Relaxed structures from a DFT study of the reaction N-H* + ZrCp(NMe2)3 → N-Zr(C5H5)(NMe2)2* + HNMe2 (first ligand exchange) on AlN(10-10), with one NH2 on each top Al and one H on each top N

They can include metastable forms and reference structures, such as a clean host or a free molecule. Learned potentials proposed many of the starting structures, and made any amorphous part.

A slab (Al48C9H52N62Zr), relaxed in r2SCAN+rVV10 with the first 72 atoms held:
172
Lattice="10.556 0 0 -4.6852 8.7729 0 0 0 35" pbc="T T F"
H 1.182 0.505 6
H 3.919 1.971 6
H 6.657 3.428 6
H -1.161 4.895 6
H 1.577 6.352 6
H 4.315 7.818 6
H 2.739 0.37 6.476
H 5.476 1.83 6.475
H 8.215 3.294 6.476
H 0.396 4.754 6.475
H 3.135 6.218 6.476
H 5.872 7.679 6.476
N 1.778 0.233 6.77
N 4.515 1.695 6.77
N 7.253 3.156 6.771
N -0.566 4.62 6.77
N 2.173 6.081 6.771
N 4.91 7.544 6.77
H 8.093 1.277 7.665
H 0.274 2.738 7.665
H 3.012 4.201 7.665
H 5.75 5.662 7.665
H -2.068 7.125 7.665
H 0.67 8.586 7.665
Al 1.391 0.721 8.49
Al 4.128 2.183 8.49
Al 6.866 3.645 8.49
Al -0.952 5.107 8.49
Al 1.786 6.569 8.49
Al 4.524 8.031 8.49
N 8.298 0.921 8.607
N 0.48 2.384 8.607
N 3.218 3.846 8.607
N 5.956 5.308 8.607
N -1.863 6.77 8.607
N 0.875 8.232 8.607
N 3.023 0.95 9.423
N 5.761 2.412 9.423
N -2.057 3.875 9.423
N 0.681 5.337 9.423
N 3.418 6.799 9.423
N -4.4 8.261 9.423
Al 6.633 0.752 9.457
Al 9.371 2.214 9.457
Al 1.553 3.676 9.457
Al 4.29 5.138 9.457
Al 7.028 6.6 9.457
Al -0.79 8.062 9.457
Al 0.003 0.001 11.213
N 6.924 0.212 11.232
Al 2.741 1.463 11.213
N -0.894 1.674 11.232
Al 5.479 2.925 11.213
N 1.843 3.136 11.232
Al -2.339 4.387 11.213
N 4.581 4.598 11.232
Al 0.398 5.849 11.213
N -3.237 6.06 11.232
Al 3.136 7.311 11.213
N -0.499 7.522 11.232
Al 5.278 0.001 12.131
N 1.648 0.213 12.116
Al 8.016 1.463 12.131
N 4.386 1.676 12.116
Al 0.198 2.925 12.131
N 7.124 3.138 12.116
Al 2.936 4.387 12.131
N -0.694 4.6 12.116
Al 5.673 5.849 12.131
N 2.043 6.062 12.116
Al -2.145 7.311 12.131
N 4.781 7.524 12.116
Al 1.369 0.732 13.906
N 8.296 0.944 13.917
Al 4.107 2.193 13.906
N 0.476 2.407 13.919
Al 6.846 3.658 13.904
N 3.212 3.867 13.919
Al -0.973 5.119 13.908
N 5.954 5.332 13.918
Al 1.763 6.58 13.905
N -1.864 6.794 13.923
Al 4.503 8.042 13.905
N 0.869 8.253 13.919
Al 6.65 0.732 14.813
N 3.017 0.94 14.808
Al -1.171 2.194 14.825
N 5.754 2.404 14.799
Al 1.567 3.655 14.822
N -2.065 3.869 14.805
Al 4.308 5.117 14.816
N 0.673 5.333 14.817
Al -3.511 6.582 14.825
N 3.408 6.788 14.798
Al -0.771 8.04 14.828
N -4.407 8.255 14.803
Al 10.537 0.026 16.579
N 6.923 0.211 16.594
Al 2.721 1.481 16.582
N -0.893 1.684 16.611
Al 5.473 2.946 16.575
N 1.845 3.138 16.61
Al 8.195 4.404 16.582
N 4.593 4.599 16.6
Al 0.383 5.87 16.593
N -3.226 6.069 16.614
Al 3.124 7.333 16.57
N -0.485 7.532 16.632
N 1.648 0.191 17.432
N 4.391 1.661 17.428
N 7.135 3.105 17.427
N -0.695 4.583 17.434
N 2.059 6.032 17.435
N 4.785 7.496 17.407
Al 5.31 0.013 17.529
Al 0.21 2.909 17.545
Al 2.967 4.355 17.526
Al 5.688 5.838 17.539
Al 8.027 1.424 17.565
Al -2.129 7.305 17.554
H 4.549 7.896 18.329
H 1.434 0.56 18.369
H 4.181 2.028 18.366
H 6.923 3.454 18.37
H -0.897 4.883 18.392
H 1.981 6.291 18.42
N 8.334 0.849 19.25
N 3.323 3.859 19.248
N 0.577 2.456 19.268
N 6.05 5.326 19.252
N -1.84 6.863 19.303
N 0.951 8.512 19.348
H 9.289 1.096 19.509
H 1.52 2.591 19.612
H 4.275 4.008 19.566
H 6.988 5.555 19.569
H 1.257 7.569 19.587
H -0.921 6.725 19.696
H 0.063 8.611 19.835
H -0.065 2.548 20.044
H 2.716 4.151 20.003
H 5.416 5.554 20.008
H -2.436 7.207 20.045
H 5.25 7.828 20.315
H 6.461 3.421 20.684
H 0.588 0.216 20.883
H 4.405 1.736 20.933
Zr 7.382 0.366 21.062
C 5.648 8.313 21.208
H 0.773 5.518 21.314
H 0.147 7.177 21.431
C 6.349 2.672 21.456
N 2.264 7.04 21.457
C 5.263 1.775 21.589
C 0.948 6.514 21.765
H 6.113 7.526 21.828
N 9.305 0.257 21.939
H 3.077 5.121 21.858
H 4.251 6.442 21.863
C 3.229 6.181 22.123
C 7.238 2.43 22.526
C 5.479 0.982 22.739
H 8.166 2.951 22.701
H 0.805 6.384 22.852
H 0.229 1.354 22.975
H 4.832 0.2 23.109
C 9.9 0.726 23.173
H 3.143 6.234 23.222
C 6.699 1.384 23.318
H 9.207 1.312 23.77
H 5.563 8.659 23.795
H 7.141 0.954 24.204

A slab (Al48C9H52N62Zr), relaxed in r2SCAN+rVV10 with the first 72 atoms held:
172
Lattice="10.556 0 0 -4.6852 8.7729 0 0 0 35" pbc="T T F"
H 1.182 0.505 6
H 3.919 1.971 6
H 6.657 3.428 6
H -1.161 4.895 6
H 1.577 6.352 6
H 4.315 7.818 6
H 2.739 0.37 6.476
H 5.476 1.83 6.475
H 8.215 3.294 6.476
H 0.396 4.754 6.475
H 3.135 6.218 6.476
H 5.872 7.679 6.476
N 1.778 0.233 6.77
N 4.515 1.695 6.77
N 7.253 3.156 6.771
N -0.566 4.62 6.77
N 2.173 6.081 6.771
N 4.91 7.544 6.77
H 8.093 1.277 7.665
H 0.274 2.738 7.665
H 3.012 4.201 7.665
H 5.75 5.662 7.665
H -2.068 7.125 7.665
H 0.67 8.586 7.665
Al 1.391 0.721 8.49
Al 4.128 2.183 8.49
Al 6.866 3.645 8.49
Al -0.952 5.107 8.49
Al 1.786 6.569 8.49
Al 4.524 8.031 8.49
N 8.298 0.921 8.607
N 0.48 2.384 8.607
N 3.218 3.846 8.607
N 5.956 5.308 8.607
N -1.863 6.77 8.607
N 0.875 8.232 8.607
N 3.023 0.95 9.423
N 5.761 2.412 9.423
N -2.057 3.875 9.423
N 0.681 5.337 9.423
N 3.418 6.799 9.423
N -4.4 8.261 9.423
Al 6.633 0.752 9.457
Al 9.371 2.214 9.457
Al 1.553 3.676 9.457
Al 4.29 5.138 9.457
Al 7.028 6.6 9.457
Al -0.79 8.062 9.457
Al 0.003 0.001 11.213
N 6.924 0.212 11.232
Al 2.741 1.463 11.213
N -0.894 1.674 11.232
Al 5.479 2.925 11.213
N 1.843 3.136 11.232
Al -2.339 4.387 11.213
N 4.581 4.598 11.232
Al 0.398 5.849 11.213
N -3.237 6.06 11.232
Al 3.136 7.311 11.213
N -0.499 7.522 11.232
Al 5.278 0.001 12.131
N 1.648 0.213 12.116
Al 8.016 1.463 12.131
N 4.386 1.676 12.116
Al 0.198 2.925 12.131
N 7.124 3.138 12.116
Al 2.936 4.387 12.131
N -0.694 4.6 12.116
Al 5.673 5.849 12.131
N 2.043 6.062 12.116
Al -2.145 7.311 12.131
N 4.781 7.524 12.116
Al 1.368 0.732 13.906
N 8.295 0.942 13.917
Al 4.107 2.193 13.905
N 0.473 2.405 13.918
Al 6.848 3.657 13.906
N 3.211 3.867 13.919
Al -0.972 5.119 13.908
N 5.955 5.331 13.919
Al 1.765 6.58 13.906
N -1.865 6.793 13.922
Al 4.504 8.042 13.905
N 0.869 8.252 13.918
Al 6.649 0.731 14.815
N 3.016 0.94 14.805
Al 9.384 2.191 14.827
N 5.754 2.403 14.795
Al 1.563 3.654 14.819
N -2.06 3.87 14.805
Al 4.308 5.117 14.818
N 0.673 5.333 14.816
Al -3.511 6.581 14.825
N 3.411 6.789 14.799
Al -0.772 8.04 14.825
N -4.405 8.254 14.806
Al 10.53 0.017 16.583
N 6.92 0.203 16.595
Al 2.725 1.489 16.574
N 9.658 1.671 16.613
Al 5.476 2.944 16.574
N 1.829 3.133 16.606
Al 8.196 4.402 16.584
N 4.587 4.596 16.6
Al 0.389 5.875 16.592
N -3.226 6.07 16.616
Al 3.133 7.334 16.574
N -0.491 7.528 16.627
N 1.644 0.206 17.427
N 4.392 1.658 17.421
N 7.144 3.096 17.411
N -0.687 4.59 17.442
N 2.065 6.041 17.429
N 4.796 7.484 17.422
Al 5.303 0.007 17.529
Al 0.191 2.898 17.547
Al 2.954 4.351 17.516
Al -2.132 7.307 17.545
Al 8.015 1.418 17.57
Al 5.691 5.815 17.551
H 4.202 2.069 18.349
H 6.92 3.498 18.338
H 4.555 7.879 18.346
H 1.533 0.511 18.396
H -0.905 4.871 18.4
H 1.983 6.281 18.419
N 3.198 3.789 19.228
N 6.046 5.195 19.216
N 8.259 0.8 19.252
N 0.355 2.572 19.329
N -1.924 7.043 19.332
N 0.872 8.449 19.349
H 9.035 1.353 19.628
H 2.399 3.275 19.592
H 1.03 7.467 19.568
H 6.807 5.589 19.749
H 0.418 1.701 19.832
H 5.39 4.754 19.841
H -1.167 6.601 19.829
H -0.03 8.633 19.787
H 0.255 3.308 20.016
H 3.482 4.435 19.952
H -2.625 7.309 20.01
H 5.668 8.438 20.11
H 5.054 2.527 20.36
Zr 7.282 0.229 21.004
H 7.461 3.419 21.14
C 5.601 2.207 21.238
C 5.764 8.361 21.196
H 0.477 5.535 21.352
H 6.11 7.334 21.417
H 0.705 0.262 21.535
N 2.079 6.939 21.458
H -0.016 7.234 21.541
H 4.03 6.159 21.644
C 6.86 2.684 21.656
H 2.732 4.949 21.757
C 0.746 6.504 21.821
N 4.514 8.653 21.847
C 3.02 5.982 22.014
H 4.233 0.695 22.136
C 5.168 1.235 22.171
C 7.209 2.006 22.848
H 0.644 6.345 22.909
H 3.054 6.014 23.117
C 6.158 1.117 23.171
C 4.702 8.488 23.276
H 8.12 2.148 23.408
H 5.12 7.497 23.512
H 10.088 0.462 23.687
H 3.762 8.572 23.82
H 6.119 0.453 24.023

A slab (Al48C9H52N62Zr), relaxed in r2SCAN+rVV10 with the first 72 atoms held:
172
Lattice="10.556 0 0 -4.6852 8.7729 0 0 0 35" pbc="T T F"
H 1.182 0.505 6
H 3.92 1.971 6
H 6.657 3.428 6
H -1.161 4.895 6
H 1.577 6.352 6
H 4.315 7.818 6
H 2.739 0.37 6.476
H 5.476 1.83 6.475
H 8.215 3.294 6.476
H 0.396 4.754 6.476
H 3.135 6.218 6.476
H 5.872 7.679 6.476
N 1.778 0.233 6.77
N 4.515 1.695 6.77
N 7.253 3.156 6.77
N -0.566 4.62 6.77
N 2.173 6.081 6.771
N 4.91 7.544 6.77
H 8.093 1.277 7.665
H 0.274 2.738 7.665
H 3.012 4.201 7.665
H 5.75 5.662 7.665
H -2.068 7.125 7.665
H 0.67 8.586 7.665
Al 1.391 0.721 8.49
Al 4.128 2.183 8.49
Al 6.866 3.645 8.49
Al -0.952 5.107 8.49
Al 1.786 6.569 8.49
Al 4.524 8.031 8.49
N 8.298 0.921 8.608
N 0.48 2.384 8.607
N 3.218 3.846 8.607
N 5.956 5.308 8.607
N -1.863 6.77 8.607
N 0.875 8.232 8.607
N 3.023 0.95 9.423
N 5.761 2.412 9.423
N -2.057 3.875 9.423
N 0.681 5.337 9.423
N 3.418 6.799 9.423
N -4.4 8.261 9.423
Al 6.633 0.752 9.457
Al 9.371 2.214 9.457
Al 1.553 3.676 9.457
Al 4.29 5.138 9.457
Al 7.028 6.6 9.457
Al -0.79 8.062 9.457
Al 0.003 0.001 11.213
N 6.924 0.212 11.232
Al 2.741 1.463 11.213
N -0.894 1.674 11.232
Al 5.479 2.925 11.213
N 1.844 3.136 11.232
Al -2.339 4.387 11.213
N 4.581 4.598 11.232
Al 0.398 5.849 11.213
N -3.237 6.06 11.232
Al 3.136 7.311 11.213
N -0.499 7.522 11.232
Al 5.278 0.001 12.131
N 1.648 0.214 12.116
Al 8.016 1.463 12.131
N 4.386 1.676 12.116
Al 0.198 2.925 12.131
N 7.124 3.138 12.116
Al 2.936 4.387 12.131
N -0.694 4.6 12.116
Al 5.673 5.849 12.131
N 2.043 6.062 12.116
Al -2.145 7.311 12.131
N 4.781 7.524 12.116
Al 1.369 0.732 13.906
N 8.296 0.944 13.918
Al 4.107 2.193 13.906
N 0.476 2.408 13.919
Al 6.846 3.658 13.905
N 3.212 3.867 13.919
Al -0.973 5.119 13.909
N 5.954 5.332 13.919
Al 1.763 6.58 13.905
N -1.864 6.794 13.923
Al 4.503 8.042 13.905
N 0.869 8.253 13.919
Al 6.65 0.732 14.813
N 3.017 0.94 14.808
Al -1.171 2.195 14.825
N 5.754 2.404 14.8
Al 1.567 3.655 14.823
N -2.065 3.869 14.805
Al 4.308 5.117 14.816
N 0.673 5.333 14.817
Al -3.511 6.582 14.825
N 3.408 6.788 14.799
Al -0.771 8.041 14.828
N -4.407 8.255 14.803
Al 10.537 0.026 16.579
N 6.923 0.211 16.594
Al 2.721 1.481 16.582
N -0.893 1.684 16.611
Al 5.473 2.946 16.575
N 1.845 3.139 16.611
Al 8.196 4.404 16.582
N 4.593 4.6 16.601
Al 0.382 5.87 16.593
N -3.226 6.069 16.614
Al 3.124 7.334 16.571
N -0.485 7.532 16.632
N 1.648 0.191 17.432
N 4.39 1.662 17.427
N 7.135 3.104 17.426
N -0.695 4.583 17.434
N 2.058 6.033 17.436
N 4.785 7.496 17.408
Al 5.31 0.014 17.529
Al 0.21 2.91 17.547
Al 2.967 4.355 17.527
Al 5.688 5.839 17.538
Al 8.026 1.424 17.565
Al -2.129 7.304 17.553
H 4.55 7.895 18.33
H 1.434 0.56 18.369
H 4.181 2.027 18.366
H 6.923 3.455 18.369
H -0.899 4.887 18.391
H 1.976 6.294 18.42
N 8.336 0.846 19.249
N 3.323 3.86 19.25
N 0.575 2.453 19.269
N 6.055 5.327 19.25
N -1.834 6.853 19.3
N 0.948 8.523 19.349
H 9.295 1.081 19.503
H 1.516 2.594 19.616
H 4.276 4.005 19.567
H 6.996 5.548 19.565
H 1.262 7.586 19.602
H -0.909 6.745 19.688
H 0.062 8.627 19.837
H -0.071 2.544 20.042
H 2.719 4.156 20.006
H 5.424 5.549 20.009
H -2.433 7.19 20.044
H 5.208 7.781 20.342
H 6.422 3.407 20.642
H 0.57 0.169 20.85
H 4.387 1.708 20.984
Zr 7.385 0.383 21.067
C 5.628 8.288 21.212
H 0.724 5.573 21.335
C 6.335 2.677 21.435
N 2.241 7.065 21.475
H 0.127 7.241 21.463
C 5.261 1.772 21.617
C 0.917 6.563 21.791
H 6.091 7.516 21.849
N 9.308 0.271 21.938
H 3.01 5.132 21.885
H 4.219 6.419 21.854
C 3.195 6.19 22.136
C 7.249 2.474 22.492
H 8.175 3.01 22.632
C 5.511 1.014 22.782
H 0.278 1.379 22.895
H 0.779 6.43 22.878
C 9.936 0.784 23.137
H 4.879 0.238 23.186
H 3.132 6.258 23.235
C 6.74 1.443 23.322
H 9.267 1.414 23.715
H 5.589 8.739 23.793
H 7.208 1.041 24.208

A slab (Al48C9H52N62Zr), relaxed in r2SCAN+rVV10 with the first 72 atoms held:
172
Lattice="10.556 0 0 -4.6852 8.7729 0 0 0 35" pbc="T T F"
H 1.182 0.505 6
H 3.919 1.971 6
H 6.657 3.428 6
H -1.161 4.895 6
H 1.577 6.352 6
H 4.315 7.818 6
H 2.739 0.37 6.476
H 5.476 1.83 6.475
H 8.215 3.294 6.476
H 0.396 4.754 6.475
H 3.135 6.218 6.476
H 5.872 7.679 6.476
N 1.778 0.233 6.77
N 4.515 1.695 6.77
N 7.253 3.156 6.771
N -0.566 4.62 6.77
N 2.173 6.081 6.771
N 4.91 7.544 6.77
H 8.093 1.277 7.665
H 0.274 2.738 7.665
H 3.012 4.201 7.665
H 5.75 5.662 7.665
H -2.068 7.125 7.665
H 0.67 8.586 7.665
Al 1.391 0.721 8.49
Al 4.128 2.183 8.49
Al 6.866 3.645 8.49
Al -0.952 5.107 8.49
Al 1.786 6.569 8.49
Al 4.524 8.031 8.49
N 8.298 0.921 8.607
N 0.48 2.384 8.607
N 3.218 3.846 8.607
N 5.956 5.308 8.607
N -1.863 6.77 8.607
N 0.875 8.232 8.607
N 3.023 0.95 9.423
N 5.761 2.412 9.423
N -2.057 3.875 9.423
N 0.681 5.337 9.423
N 3.418 6.799 9.423
N -4.4 8.261 9.423
Al 6.633 0.752 9.457
Al 9.371 2.214 9.457
Al 1.553 3.676 9.457
Al 4.29 5.138 9.457
Al 7.028 6.6 9.457
Al -0.79 8.062 9.457
Al 0.003 0.001 11.213
N 6.924 0.212 11.232
Al 2.741 1.463 11.213
N -0.894 1.674 11.232
Al 5.479 2.925 11.213
N 1.843 3.136 11.232
Al -2.339 4.387 11.213
N 4.581 4.598 11.232
Al 0.398 5.849 11.213
N -3.237 6.06 11.232
Al 3.136 7.311 11.213
N -0.499 7.522 11.232
Al 5.278 0.001 12.131
N 1.648 0.213 12.116
Al 8.016 1.463 12.131
N 4.386 1.676 12.116
Al 0.198 2.925 12.131
N 7.124 3.138 12.116
Al 2.936 4.387 12.131
N -0.694 4.6 12.116
Al 5.673 5.849 12.131
N 2.043 6.062 12.116
Al -2.145 7.311 12.131
N 4.781 7.524 12.116
Al 1.372 0.732 13.904
N 8.291 0.943 13.922
Al 4.108 2.193 13.907
N 0.478 2.406 13.917
Al 6.844 3.655 13.905
N 3.214 3.868 13.919
Al -0.974 5.118 13.906
N 5.952 5.33 13.916
Al 1.763 6.582 13.904
N -1.861 6.795 13.923
Al 4.5 8.043 13.904
N 0.871 8.256 13.922
Al 6.645 0.731 14.832
N 3.016 0.941 14.806
Al -1.168 2.194 14.817
N 5.754 2.406 14.809
Al 1.568 3.656 14.819
N 8.489 3.865 14.803
Al 4.308 5.119 14.818
N 0.672 5.332 14.806
Al -3.51 6.578 14.815
N 3.407 6.791 14.802
Al -0.768 8.044 14.833
N -4.406 8.251 14.795
Al 10.542 0.02 16.566
N 6.917 0.221 16.627
Al 2.725 1.48 16.58
N -0.881 1.683 16.6
Al 5.462 2.941 16.585
N 1.852 3.141 16.606
Al 8.202 4.401 16.58
N 4.593 4.604 16.605
Al 0.377 5.871 16.581
N -3.231 6.058 16.602
Al 3.113 7.34 16.574
N -0.485 7.537 16.633
N 1.651 0.182 17.424
N 4.382 1.66 17.436
N 7.131 3.11 17.442
N -0.689 4.573 17.422
N 2.046 6.041 17.427
N 4.782 7.5 17.405
Al 8.05 1.441 17.544
Al 0.219 2.916 17.539
Al 2.958 4.371 17.525
Al 5.69 5.849 17.531
Al -2.131 7.286 17.535
Al 5.288 0.003 17.605
H 4.572 7.882 18.339
H 1.421 0.55 18.356
H 4.171 2.039 18.37
H 6.937 3.433 18.396
H -0.902 4.948 18.358
H 1.863 6.371 18.379
N 8.514 0.895 19.216
N 3.357 3.881 19.24
N -1.733 6.723 19.23
N 0.622 2.422 19.253
N 6.009 5.421 19.28
H 2.004 8.434 19.404
N 0.969 8.455 19.395
H 9.489 1.022 19.466
H 4.285 4.175 19.539
H 1.575 2.558 19.567
H 6.97 5.366 19.594
H -0.837 7.056 19.575
H 0.011 2.624 20.033
H 2.711 4.096 19.986
H 5.471 5.845 20.024
H -2.412 6.897 19.958
H 7.96 1.053 20.056
H 2.562 0.528 20.283
H 2.082 6.133 20.517
H 5.936 2.925 20.674
H 7.653 3.266 20.873
C 3.011 0.563 21.263
Zr 5.532 0.048 21.441
H 3.682 2.673 21.413
C 6.766 2.854 21.382
C 2.251 6.025 21.588
H 3.33 5.861 21.748
N 6.994 1.486 21.794
C 3.595 1.699 21.869
H 1.736 5.106 21.921
H -1.899 7.239 22.011
H 9.065 1.757 22.101
H 6.537 3.522 22.23
C -1.564 8.254 22.169
N 1.784 7.195 22.293
C 8.171 1.383 22.628
H 8.359 0.344 22.901
C 4.073 1.319 23.145
C -0.91 8.724 23.33
H 8.077 1.975 23.552
C 1.992 7.058 23.719
H 4.587 1.961 23.845
H 3.049 6.853 23.944
H 1.402 6.232 24.145
H 1.723 7.976 24.248
H -0.676 8.131 24.201
